Relaxed structures from a DFT study of an interstitial O2 molecule in amorphous In-Ga-Zn oxide (In:Ga:Zn = 1:3:2)

They can include metastable forms and reference structures, such as a clean host or a free molecule. Learned potentials proposed many of the starting structures, and made any amorphous part.

A periodic cell (Ga36In12O98Zn24, net moment 2 μB), relaxed in r2SCAN:
170
Lattice="12.777 0 0 0 12.777 0 0 0 12.777" pbc="T T T"
O 10.231 9.056 0.042
O 10.344 1.166 0.334
Ga 6.809 2.547 0.345
O 2.797 7.188 0.278
O 0.536 9.451 0.302
O 8.749 11.284 0.353
O 0.616 12.624 0.38
O 5.166 8.368 0.727
Ga 2.379 5.16 0.805
O 3.603 0.883 1.039
O 1.459 3.185 1.104
O 3.162 10.133 1.144
O 9.779 6.308 1.249
Zn 1.337 10.978 1.162
Zn 8.25 5.095 1.343
O 5.784 11.411 1.316
Ga 7.402 12.243 1.257
In 11.752 5.731 1.381
Zn 1.681 1.061 1.491
Ga 6.804 7.861 1.578
Ga 3.501 8.403 1.598
O 6.619 6.018 1.671
Zn 4.237 2.739 1.804
O 3.795 4.684 1.846
Zn 11.389 0.551 1.898
O 1.008 5.873 1.885
In 9.802 9.939 1.911
O 6.202 2.461 2.08
O 11.315 11.418 2.24
In 4.033 11.917 2.352
O 8.062 8.953 2.522
O 11.505 4.004 2.63
Ga 0.444 3.337 2.652
O 8.597 3.821 2.742
O 0.243 1.49 2.803
O 8.052 11.981 2.95
O 1.925 12.064 2.858
In 5.018 5.886 3.117
O 3.305 7.472 3.135
O 10.216 1.267 3.295
O 11.242 8.992 3.257
Ga 10.108 3.04 3.38
Ga 7.049 3.194 3.527
O 6.01 7.844 3.5
O 3.399 2.346 3.623
O 3.842 10.343 3.791
Ga 11.834 10.671 3.841
O 5.24 0.037 3.852
In 1.531 6.396 3.951
O 1.135 4.156 4.125
O 12.155 6.466 4.121
Ga 6.677 11.787 4.155
O 5.956 4.444 4.278
Zn 9.324 0.017 4.355
Zn 1.042 0.729 4.355
Zn 4.5 8.703 4.386
Ga 7.547 8.69 4.363
Ga 2.357 11.057 4.549
Ga 2.882 3.754 4.633
Ga 10.861 7.886 4.714
O 0.634 10.382 4.696
O 3.479 5.472 4.879
Zn 4.206 1.201 4.98
O 7.782 2.3 4.961
O 9.263 8.999 5.021
O 6.589 10.194 5.115
O 10.69 11.539 5.09
O 10.373 3.575 5.164
Ga 11.509 5.087 5.213
O 2.546 0.044 5.418
O 10.104 6.319 5.457
O 7.692 12.511 5.594
O 1.623 7.34 5.824
O 12.644 1.298 5.86
O 7.285 7.465 5.904
Ga 8.842 3.276 6.176
Zn 6.027 4.508 6.17
O 4.535 8.149 6.24
Zn 0.78 9.043 6.181
O 5.365 2.242 6.292
O 2.504 3.112 6.338
O 11.461 8.825 6.326
Ga 10.088 10.207 6.263
O 2.678 10.44 6.357
Ga 6.943 1.233 6.534
Ga 0.699 2.79 6.611
O 12.61 4.448 6.578
O 7.927 4.796 6.643
Ga 8.692 6.48 6.588
In 3.264 6.465 6.864
Ga 6.995 11.079 6.853
Ga 11.913 0.217 7.211
Ga 6.156 8.095 7.152
Ga 2.414 12.142 7.249
O 8.631 10.466 7.418
O 8.337 2.033 7.462
Ga 3.814 9.549 7.505
Zn 3.978 2.679 7.557
O 5.04 5.383 7.576
O 6.298 12.596 7.727
O 5.794 9.862 7.795
O 11.051 11.36 7.801
O 0.674 12.122 7.825
O 10.349 4.116 7.91
O 9.402 7.321 8.035
O 3.288 0.818 8.07
O 0.735 9.192 8.143
Zn 11.204 8.007 8.194
O 10.924 1.299 8.343
Zn 0.331 5.077 8.308
O 0.702 2.342 8.403
O 3.179 8.103 8.43
O 2.098 5.792 8.612
O 10.037 4.991 8.701
O 3.452 11.05 8.695
Ga 12.598 10.657 8.756
O 6.448 7.55 8.879
Zn 4.762 12.541 8.886
Ga 1.428 7.64 9.018
Zn 9.061 1.473 9.144
O 12.426 6.788 9.108
Ga 5.815 5.827 9.235
In 9.489 10.799 9.318
Zn 2.238 1.782 9.393
Ga 11.849 2.431 9.428
O 3.898 3.257 9.432
O 11.208 9.516 9.646
Zn 8.416 7.269 9.695
O 7.479 5.298 9.829
Zn 6.203 9.469 9.805
O 12.472 4.119 9.933
O 8.256 9.293 10.105
O 6.99 2.383 10.178
Zn 3.033 4.962 10.159
O 8.796 12.627 10.326
O 9.753 2.926 10.376
In 2.6 10.185 10.407
O 0.632 11.171 10.431
O 4.935 0.708 10.63
Ga 5.2 2.604 10.567
Ga 8.103 3.804 10.63
O 4.664 5.872 10.646
O 1.523 8.389 10.727
In 11.59 5.752 10.869
O 4.468 9.108 10.855
Zn 6.855 0.123 10.958
O 12.328 1.581 11.007
O 9.72 6.588 11.022
O 6.471 10.977 11.205
O 2.22 1.681 11.277
O 11.094 11.682 11.473
Ga 12.733 12.626 11.471
In 11.822 9.684 11.658
O 1.96 4.866 11.785
Zn 4.47 7.374 11.762
O 3.305 11.599 11.76
In 0.701 3.18 11.885
Ga 3.544 0.616 11.962
Zn 8.003 9.846 11.955
Ga 9.622 12.629 12.088
Zn 10.219 2.902 12.341
O 5.159 2.885 12.368
O 12.334 6.961 12.403
O 11.628 4.242 12.525
Ga 1.166 7.817 12.46
In 4.904 10.378 12.502
O 8.185 3.718 12.561
Ga 9.41 7.415 12.615
O 7.679 8.057 12.671
O 7.437 0.816 12.769

A periodic cell (Ga36In12O98Zn24, net moment 2 μB), relaxed in HSE06:
170
Lattice="12.777 0 0 0 12.777 0 0 0 12.777" pbc="T T T"
O 7.399 0.812 0.012
O 10.253 9.05 0.057
O 10.324 1.165 0.343
O 2.779 7.186 0.271
O 0.517 9.453 0.281
O 8.75 11.286 0.348
Ga 6.788 2.546 0.354
O 0.645 12.618 0.374
O 5.17 8.356 0.717
Ga 2.377 5.164 0.798
O 3.614 0.867 1.037
O 1.458 3.156 1.119
O 3.161 10.103 1.113
Zn 1.34 10.965 1.147
O 9.805 6.29 1.232
Ga 7.387 12.222 1.248
O 5.781 11.372 1.295
Zn 8.26 5.094 1.352
In 11.767 5.696 1.375
Zn 1.689 1.028 1.528
Ga 6.813 7.869 1.567
Ga 3.507 8.386 1.584
O 6.63 6.032 1.659
Zn 4.219 2.728 1.813
O 3.803 4.686 1.813
Zn 11.354 0.548 1.919
O 1.011 5.837 1.897
In 9.791 9.928 1.903
O 6.19 2.522 2.092
O 11.286 11.406 2.242
In 4.025 11.863 2.318
O 8.058 8.957 2.527
O 11.509 3.981 2.627
Ga 0.447 3.316 2.662
O 0.236 1.471 2.827
O 8.596 3.839 2.768
O 1.94 12.041 2.826
O 8.025 11.979 2.94
In 5.013 5.886 3.058
O 3.319 7.433 3.106
O 10.2 1.276 3.317
O 11.205 8.982 3.259
Ga 10.101 3.047 3.397
Ga 7.038 3.231 3.545
O 6.008 7.835 3.495
O 3.4 2.363 3.629
O 3.796 10.298 3.765
Ga 11.803 10.653 3.838
O 5.211 12.747 3.804
In 1.539 6.367 3.949
O 1.131 4.138 4.135
O 12.171 6.444 4.123
Ga 6.663 11.768 4.147
Zn 9.297 0.003 4.343
O 5.98 4.527 4.28
Zn 0.981 0.728 4.403
Zn 4.482 8.677 4.377
Ga 7.526 8.662 4.362
Ga 2.338 11.054 4.525
Ga 2.874 3.743 4.663
Ga 10.879 7.859 4.705
O 0.611 10.402 4.679
Zn 4.185 1.142 4.927
O 3.458 5.464 4.897
O 7.756 2.328 4.965
O 9.229 8.888 5.061
O 6.604 10.181 5.114
O 10.619 11.477 5.054
O 10.365 3.58 5.176
Ga 11.526 5.072 5.223
O 2.501 0.024 5.401
O 10.144 6.311 5.473
O 7.654 12.51 5.582
O 1.631 7.359 5.787
O 12.614 1.307 5.91
O 7.234 7.393 5.922
Zn 6.151 4.932 6.101
Ga 8.811 3.289 6.168
O 4.524 8.16 6.238
Zn 0.775 9.054 6.165
Ga 10.058 10.158 6.235
O 5.309 2.051 6.26
O 11.461 8.832 6.294
O 2.664 10.444 6.346
O 2.49 3.094 6.355
Ga 6.931 1.217 6.544
Ga 0.692 2.793 6.644
O 12.613 4.446 6.596
Ga 8.751 6.557 6.598
O 8.004 4.853 6.671
In 3.241 6.491 6.858
Ga 6.998 11.072 6.852
Ga 6.128 8.075 7.173
Ga 2.4 12.135 7.238
Ga 11.913 0.242 7.28
O 8.33 2.035 7.448
O 8.64 10.471 7.402
Zn 4.005 2.624 7.516
Ga 3.806 9.558 7.489
O 5.088 5.538 7.564
O 5.785 9.856 7.78
O 11.055 11.378 7.81
O 0.674 12.123 7.838
O 6.355 12.567 7.784
O 10.347 4.098 7.946
O 9.435 7.403 8.033
O 3.276 0.789 8.07
O 0.677 9.173 8.133
Zn 11.252 8.044 8.207
Zn 0.337 5.089 8.325
O 10.918 1.312 8.399
O 0.695 2.334 8.429
O 3.152 8.12 8.402
O 2.107 5.803 8.605
O 10.038 4.984 8.681
O 3.444 11.037 8.685
Ga 12.598 10.667 8.764
O 6.478 7.59 8.909
Zn 4.765 12.531 8.866
Ga 1.427 7.652 9.022
O 12.44 6.793 9.134
Zn 9.033 1.505 9.159
Ga 5.841 5.872 9.26
In 9.493 10.821 9.291
Zn 2.257 1.78 9.386
O 3.935 3.249 9.39
Ga 11.858 2.435 9.467
Zn 8.459 7.312 9.691
O 11.212 9.556 9.669
Zn 6.212 9.486 9.795
O 12.462 4.129 9.937
O 7.487 5.317 9.853
Zn 3.051 4.944 10.143
O 8.283 9.333 10.102
O 7.003 2.397 10.169
O 8.807 12.624 10.338
O 9.741 2.951 10.393
In 2.608 10.206 10.408
O 0.646 11.188 10.427
Ga 5.213 2.588 10.545
O 4.944 0.7 10.618
O 4.661 5.88 10.635
Ga 8.09 3.82 10.657
O 1.549 8.407 10.721
O 4.46 9.112 10.847
In 11.61 5.752 10.888
Zn 6.858 0.108 10.971
O 12.344 1.593 11.039
O 9.756 6.607 11.021
O 6.466 10.963 11.207
O 2.238 1.682 11.27
O 11.119 11.707 11.495
Ga 12.758 12.635 11.478
In 11.804 9.724 11.667
O 1.98 4.832 11.784
Zn 4.448 7.38 11.75
O 3.325 11.603 11.754
In 0.723 3.167 11.91
Zn 8.008 9.851 11.948
Ga 3.558 0.622 11.963
Ga 9.632 12.625 12.09
O 5.16 2.87 12.341
Zn 10.221 2.899 12.342
O 12.368 6.925 12.419
Ga 1.162 7.834 12.44
O 11.647 4.227 12.525
In 4.901 10.364 12.484
O 8.166 3.713 12.577
Ga 9.433 7.414 12.618
O 7.709 8.066 12.679

A periodic cell (Ga36In12O98Zn24, charge -1, net moment 1 μB), relaxed in r2SCAN:
170
Lattice="12.777 0 0 0 12.777 0 0 0 12.777" pbc="T T T"
O 7.444 0.815 0.04
O 10.221 9.047 0.084
O 10.387 1.15 0.328
O 2.783 7.197 0.285
O 0.519 9.429 0.31
O 0.655 12.637 0.318
Ga 6.831 2.555 0.374
O 8.743 11.279 0.381
Ga 2.383 5.145 0.762
O 5.154 8.39 0.762
O 3.607 0.915 0.981
O 1.434 3.154 1.037
O 3.131 10.141 1.068
Zn 1.297 10.986 1.131
In 11.745 5.716 1.343
O 9.771 6.301 1.254
O 5.778 11.393 1.303
Ga 7.39 12.232 1.281
Zn 1.674 1.075 1.448
Zn 8.243 5.092 1.372
O 6.601 6.016 1.645
Ga 6.795 7.862 1.596
Ga 3.475 8.43 1.606
Zn 4.245 2.718 1.818
O 3.786 4.654 1.814
O 1.001 5.827 1.848
Zn 11.361 0.55 1.937
In 9.755 9.944 1.944
O 6.215 2.514 2.117
O 11.326 11.406 2.21
In 4.005 11.908 2.288
Ga 0.433 3.323 2.597
O 11.482 3.95 2.551
O 8.044 8.914 2.576
O 0.236 1.472 2.786
O 8.591 3.84 2.781
O 1.92 12.06 2.816
O 8.051 11.922 2.956
In 4.988 5.866 3.074
O 3.298 7.438 3.111
O 10.163 1.265 3.301
O 11.213 8.991 3.253
Ga 10.1 3.045 3.413
O 6.011 7.778 3.544
O 3.407 2.322 3.614
Ga 7.068 3.202 3.609
O 3.788 10.278 3.695
Ga 11.812 10.669 3.828
O 5.223 12.736 3.795
In 1.512 6.351 3.918
O 1.147 4.112 4.077
O 12.13 6.434 4.054
Ga 6.661 11.72 4.151
O 5.964 4.492 4.301
Zn 9.279 0.024 4.388
Zn 0.995 0.705 4.353
Ga 7.531 8.597 4.442
Zn 4.512 8.7 4.376
Ga 2.35 11.037 4.505
Ga 2.877 3.706 4.656
Ga 10.854 7.876 4.702
O 0.618 10.408 4.682
Zn 4.193 1.12 4.938
O 3.449 5.439 4.885
O 7.82 2.348 5.049
O 10.628 11.496 5.038
O 9.241 8.946 5.064
O 6.565 10.138 5.123
O 10.403 3.578 5.171
Ga 11.507 5.098 5.224
O 2.512 0.01 5.391
O 10.132 6.332 5.487
O 7.647 12.483 5.571
O 1.591 7.347 5.765
O 12.597 1.269 5.851
O 7.294 7.33 5.992
Zn 6.252 5.004 6.074
O 4.511 8.147 6.204
Zn 0.774 9.049 6.156
O 5.27 2.006 6.284
O 2.479 3.052 6.349
O 11.491 8.824 6.282
Ga 10.092 10.188 6.262
O 2.699 10.42 6.317
Ga 8.957 3.258 6.363
Ga 6.922 1.201 6.517
O 12.698 4.51 6.513
Ga 0.649 2.801 6.562
O 8.031 4.801 6.742
In 3.216 6.484 6.822
Ga 8.832 6.466 6.751
Ga 6.967 10.993 6.871
Ga 6.058 7.832 7.248
Ga 2.425 12.103 7.218
Ga 11.931 0.254 7.298
O 8.655 10.526 7.414
O 8.286 1.953 7.507
O 5.244 5.837 7.513
Ga 3.85 9.533 7.477
Zn 3.963 2.581 7.581
O 6.295 12.51 7.744
O 5.8 9.738 7.798
O 11.12 11.302 7.751
O 10.412 3.72 7.944
O 0.719 12.172 7.904
O 3.205 0.798 8.127
O 9.442 7.53 8.066
O 0.755 9.195 8.124
Zn 11.28 8.044 8.185
O 0.477 2.303 8.321
O 10.367 5.003 8.253
Zn 0.301 5.084 8.293
O 3.189 8.093 8.404
O 10.837 1.107 8.485
O 2.124 5.758 8.575
O 3.46 11.032 8.659
Ga 12.631 10.652 8.768
Zn 4.753 12.542 8.872
Ga 1.462 7.638 9.02
O 6.532 7.569 9.047
O 12.482 6.818 9.104
Zn 8.959 1.412 9.194
Zn 1.846 1.478 9.32
O 4.294 3.497 9.274
Ga 5.86 5.827 9.339
In 9.54 10.832 9.3
Ga 11.594 2.547 9.391
Zn 8.469 7.363 9.707
O 11.25 9.53 9.667
O 7.509 5.218 9.828
Zn 6.232 9.481 9.798
O 12.52 4.128 9.938
Zn 3.094 4.921 10.117
O 8.316 9.368 10.137
O 7.134 2.291 10.239
O 9.834 2.91 10.417
In 2.608 10.215 10.402
O 0.644 11.186 10.44
O 8.786 12.588 10.383
Ga 5.322 2.625 10.504
O 4.973 0.749 10.578
Ga 8.181 3.781 10.652
O 4.659 5.909 10.69
O 1.559 8.403 10.721
In 11.545 5.747 10.79
O 12.385 1.586 10.892
O 4.453 9.125 10.852
Zn 6.856 0.12 10.987
O 9.692 6.591 11.031
O 2.31 1.792 11.124
O 6.463 10.978 11.205
Ga 12.682 12.644 11.449
O 11.083 11.665 11.492
O 2.006 4.866 11.741
In 11.797 9.666 11.684
O 3.343 11.663 11.704
In 0.708 3.202 11.784
Zn 4.442 7.41 11.781
Ga 3.562 0.69 11.888
Zn 8.002 9.864 11.968
Ga 9.617 12.616 12.115
O 5.229 2.894 12.314
O 12.322 6.956 12.348
Zn 10.248 2.911 12.415
Ga 1.157 7.807 12.432
O 11.631 4.259 12.487
In 4.895 10.39 12.48
O 8.236 3.702 12.589
Ga 9.393 7.416 12.631
O 7.669 8.076 12.69

A periodic cell (Ga36In12O98Zn24, charge -1, net moment 1 μB), relaxed in HSE06:
170
Lattice="12.777 0 0 0 12.777 0 0 0 12.777" pbc="T T T"
O 7.424 0.805 0.05
O 10.249 9.039 0.091
O 10.365 1.142 0.337
O 2.773 7.194 0.273
O 0.512 9.432 0.281
O 0.672 12.629 0.314
Ga 6.824 2.546 0.38
O 8.746 11.273 0.38
O 5.164 8.377 0.75
Ga 2.374 5.137 0.767
O 3.611 0.901 0.984
O 1.422 3.145 1.046
O 3.141 10.112 1.059
Zn 1.325 10.976 1.106
O 9.798 6.287 1.233
In 11.761 5.684 1.32
O 5.77 11.379 1.289
Ga 7.383 12.213 1.274
Zn 8.256 5.092 1.371
Zn 1.678 1.052 1.472
O 6.618 6.027 1.644
Ga 6.806 7.868 1.591
Ga 3.488 8.406 1.592
Zn 4.246 2.716 1.825
O 3.794 4.661 1.797
O 1.001 5.819 1.858
In 9.766 9.922 1.935
Zn 11.333 0.549 1.954
O 6.218 2.537 2.123
O 11.29 11.402 2.23
In 4.008 11.879 2.281
Ga 0.431 3.31 2.606
O 11.486 3.945 2.552
O 8.049 8.926 2.571
O 0.234 1.461 2.803
O 8.594 3.852 2.793
O 1.939 12.046 2.793
In 4.998 5.867 3.042
O 8.025 11.944 2.953
O 3.317 7.408 3.091
O 10.16 1.282 3.322
O 11.205 8.984 3.258
Ga 10.098 3.06 3.426
O 6.019 7.784 3.536
O 3.414 2.345 3.622
Ga 7.065 3.23 3.614
O 3.763 10.253 3.685
Ga 11.795 10.658 3.835
O 5.197 12.704 3.792
In 1.517 6.339 3.924
O 1.144 4.111 4.075
O 12.151 6.435 4.095
Ga 6.655 11.731 4.155
O 5.971 4.534 4.293
Zn 9.275 0.014 4.376
Zn 0.957 0.71 4.388
Ga 7.527 8.605 4.434
Zn 4.503 8.683 4.367
Ga 2.343 11.04 4.49
Ga 2.863 3.708 4.67
Ga 10.861 7.868 4.704
O 0.609 10.426 4.673
Zn 4.181 1.113 4.919
O 3.43 5.436 4.907
O 10.61 11.479 5.038
O 7.802 2.378 5.058
O 9.233 8.922 5.067
O 6.579 10.149 5.123
O 10.397 3.591 5.18
Ga 11.511 5.101 5.244
O 2.488 0.005 5.378
O 10.132 6.332 5.48
O 7.636 12.497 5.567
O 1.616 7.37 5.741
O 12.576 1.279 5.884
O 7.284 7.326 5.997
Zn 6.284 5.096 6.051
Zn 0.771 9.054 6.144
O 4.515 8.157 6.204
O 5.259 1.971 6.28
O 2.463 3.03 6.349
O 11.484 8.832 6.272
Ga 10.077 10.173 6.252
O 2.701 10.433 6.311
Ga 8.944 3.272 6.366
Ga 6.92 1.206 6.518
O 12.702 4.508 6.527
Ga 0.64 2.8 6.591
O 8.042 4.822 6.749
Ga 8.842 6.484 6.744
In 3.215 6.503 6.819
Ga 6.969 11 6.868
Ga 2.413 12.101 7.206
Ga 11.923 0.259 7.325
Ga 6.054 7.845 7.252
O 8.655 10.532 7.407
O 8.286 1.954 7.5
O 5.245 5.865 7.518
Ga 3.847 9.542 7.466
Zn 3.962 2.568 7.567
O 6.302 12.506 7.748
O 5.796 9.744 7.792
O 11.113 11.313 7.764
O 10.406 3.726 7.949
O 0.712 12.167 7.89
O 3.2 0.782 8.114
O 9.462 7.536 8.057
O 0.72 9.188 8.117
O 10.384 4.992 8.237
Zn 11.3 8.061 8.194
O 0.479 2.304 8.347
Zn 0.307 5.092 8.308
O 3.173 8.107 8.382
O 10.841 1.116 8.509
O 2.129 5.775 8.568
O 3.451 11.026 8.656
Ga 12.629 10.661 8.77
Zn 4.747 12.538 8.862
Ga 1.462 7.648 9.016
O 6.553 7.582 9.042
O 12.489 6.823 9.121
Zn 8.957 1.422 9.197
Zn 1.864 1.472 9.32
O 4.266 3.455 9.281
Ga 5.879 5.85 9.335
In 9.538 10.839 9.285
Ga 11.594 2.552 9.411
Zn 8.495 7.385 9.7
O 11.249 9.556 9.681
O 7.503 5.215 9.845
Zn 6.233 9.485 9.793
O 12.514 4.133 9.947
Zn 3.103 4.916 10.108
O 8.328 9.387 10.131
O 7.126 2.288 10.236
O 9.82 2.916 10.419
In 2.613 10.226 10.399
O 0.654 11.209 10.426
O 8.795 12.577 10.386
Ga 5.315 2.607 10.504
O 4.967 0.734 10.582
Ga 8.165 3.775 10.663
O 4.662 5.916 10.665
O 1.578 8.415 10.71
In 11.559 5.75 10.797
O 4.45 9.128 10.847
O 12.372 1.601 10.921
Zn 6.857 0.111 11
O 9.72 6.609 11.025
O 2.29 1.754 11.136
O 6.458 10.965 11.212
O 11.103 11.682 11.508
Ga 12.698 12.657 11.453
O 2.023 4.833 11.748
In 11.789 9.7 11.685
O 3.347 11.649 11.711
In 0.715 3.194 11.795
Zn 4.427 7.408 11.766
Ga 3.559 0.675 11.898
Zn 8.001 9.864 11.962
Ga 9.622 12.605 12.117
O 5.234 2.882 12.307
Zn 10.248 2.897 12.402
O 12.354 6.922 12.351
Ga 1.157 7.818 12.413
O 11.638 4.244 12.482
In 4.892 10.376 12.475
O 8.224 3.692 12.593
Ga 9.416 7.416 12.628
O 7.698 8.081 12.698

A periodic cell (Ga36In12O98Zn24, charge -2), relaxed in r2SCAN:
170
Lattice="12.777 0 0 0 12.777 0 0 0 12.777" pbc="T T T"
O 7.551 0.835 0.053
O 10.191 9.045 0.204
O 10.506 1.12 0.333
Ga 6.883 2.565 0.281
O 2.786 7.265 0.301
O 0.556 9.437 0.33
O 0.693 12.653 0.32
O 8.79 11.299 0.415
Ga 2.343 5.172 0.779
O 5.141 8.489 0.783
O 3.653 1.04 1
O 1.38 3.281 1.01
O 3.152 10.254 1.062
Zn 1.339 11.033 1.136
Zn 1.707 1.203 1.285
Zn 8.203 5.069 1.304
In 11.708 5.74 1.272
O 9.728 6.299 1.258
Ga 7.456 12.286 1.306
O 5.814 11.499 1.362
Ga 6.75 7.908 1.646
Ga 3.459 8.523 1.602
O 6.592 6.048 1.67
O 3.762 4.7 1.835
O 0.95 5.962 1.801
Zn 4.287 2.778 1.891
Zn 11.402 0.639 1.993
O 6.258 2.605 2.038
In 9.745 10.024 2.032
In 4.052 12.069 2.339
O 11.257 11.528 2.382
Ga 0.395 3.377 2.594
O 11.463 4.045 2.628
O 8.035 8.955 2.613
O 0.307 1.531 2.708
O 8.597 3.895 2.786
O 1.971 12.132 2.867
O 8.126 11.969 2.987
In 4.989 5.903 3.132
O 3.268 7.538 3.115
O 11.244 9.107 3.307
O 10.22 1.373 3.372
Ga 10.079 3.15 3.523
Ga 7.079 3.237 3.594
O 5.999 7.827 3.56
O 3.411 2.34 3.656
O 3.873 10.375 3.693
O 5.307 0.115 3.857
In 1.488 6.435 3.892
Ga 11.85 10.769 3.935
O 1.173 4.208 4.013
O 12.123 6.528 4.122
Ga 6.724 11.828 4.187
Zn 1.2 0.783 4.251
O 5.913 4.452 4.309
Zn 4.492 8.748 4.383
Zn 9.334 0.154 4.455
Ga 7.528 8.707 4.462
Ga 2.419 11.078 4.525
Ga 2.872 3.778 4.626
Ga 10.855 7.961 4.718
O 0.684 10.433 4.672
O 3.449 5.504 4.85
Zn 4.266 1.247 5.046
O 9.264 9.174 5.02
O 7.804 2.424 5.081
O 6.537 10.234 5.13
O 10.37 3.663 5.294
Ga 11.483 5.194 5.276
O 10.837 11.732 5.323
O 2.656 0.035 5.426
O 10.054 6.411 5.44
O 7.763 12.548 5.587
O 12.721 1.28 5.711
O 1.596 7.383 5.756
O 7.344 7.53 6
Zn 6.087 4.446 6.222
O 4.511 8.164 6.205
Zn 0.827 9.097 6.168
O 2.47 3.096 6.299
O 11.494 8.889 6.271
O 2.692 10.395 6.32
O 5.332 2.314 6.388
Ga 10.083 10.247 6.35
Ga 6.953 1.278 6.472
Ga 0.632 2.808 6.507
O 12.699 4.548 6.495
Ga 9.05 3.379 6.64
Ga 8.74 6.515 6.701
O 7.938 4.851 6.792
In 3.189 6.496 6.818
Ga 11.817 0.072 6.925
Ga 6.9 10.978 6.888
Ga 6.026 7.726 7.243
Ga 2.382 12.118 7.218
O 5.21 5.799 7.451
Ga 3.853 9.537 7.498
O 8.584 10.544 7.459
O 6.092 12.542 7.497
O 8.26 1.98 7.562
O 0.598 12.03 7.636
Zn 3.809 2.614 7.655
O 5.801 9.679 7.862
O 11.035 11.201 7.869
O 9.544 7.453 8.03
O 10.897 1.14 8.125
Zn 11.381 8.04 8.149
O 0.661 9.112 8.135
O 3.042 0.839 8.176
O 10.283 3.883 8.215
O 0.529 2.507 8.297
Zn 0.33 4.972 8.338
O 3.172 8.095 8.397
O 2.111 5.76 8.581
O 3.445 11.064 8.637
Ga 12.624 10.638 8.771
Zn 4.687 12.632 8.832
O 6.64 7.373 9.009
Zn 9.101 1.194 9.104
O 12.459 6.744 9.112
Ga 1.46 7.612 9.064
O 9.624 4.733 9.247
Ga 11.571 2.513 9.266
O 4.278 3.563 9.259
Ga 5.73 5.752 9.318
In 9.54 10.719 9.348
Zn 1.719 1.527 9.454
Zn 8.542 7.483 9.644
Zn 6.211 9.501 9.83
O 11.255 9.46 9.754
O 12.444 4.11 9.991
O 6.787 4.451 10.02
O 7.375 2.028 10.217
Zn 3.067 4.896 10.164
O 8.224 9.352 10.177
Ga 5.646 2.835 10.316
O 0.73 11.266 10.329
O 5.067 0.885 10.393
Ga 8.435 3.62 10.384
O 8.902 12.45 10.386
O 10.006 2.448 10.478
In 2.651 10.34 10.464
O 4.524 6.079 10.631
O 12.624 1.478 10.667
In 11.349 5.724 10.704
O 1.602 8.458 10.727
Zn 6.92 0.193 10.945
O 4.485 9.238 10.874
O 9.532 6.65 11.076
O 2.397 1.993 11.194
O 6.501 11.068 11.241
Ga 12.739 12.603 11.443
O 11.182 11.597 11.587
In 0.67 3.269 11.732
O 3.457 11.89 11.676
Ga 3.817 0.997 11.84
O 1.939 4.982 11.753
Zn 4.402 7.511 11.8
In 11.764 9.544 11.766
Zn 7.959 9.923 12.023
Ga 9.704 12.599 12.116
O 5.272 2.728 12.167
O 12.248 7.026 12.245
Zn 10.213 2.877 12.445
Ga 1.148 7.788 12.408
O 8.304 3.694 12.477
O 11.565 4.269 12.484
In 4.907 10.546 12.508
Ga 9.305 7.459 12.691
O 7.606 8.151 12.743
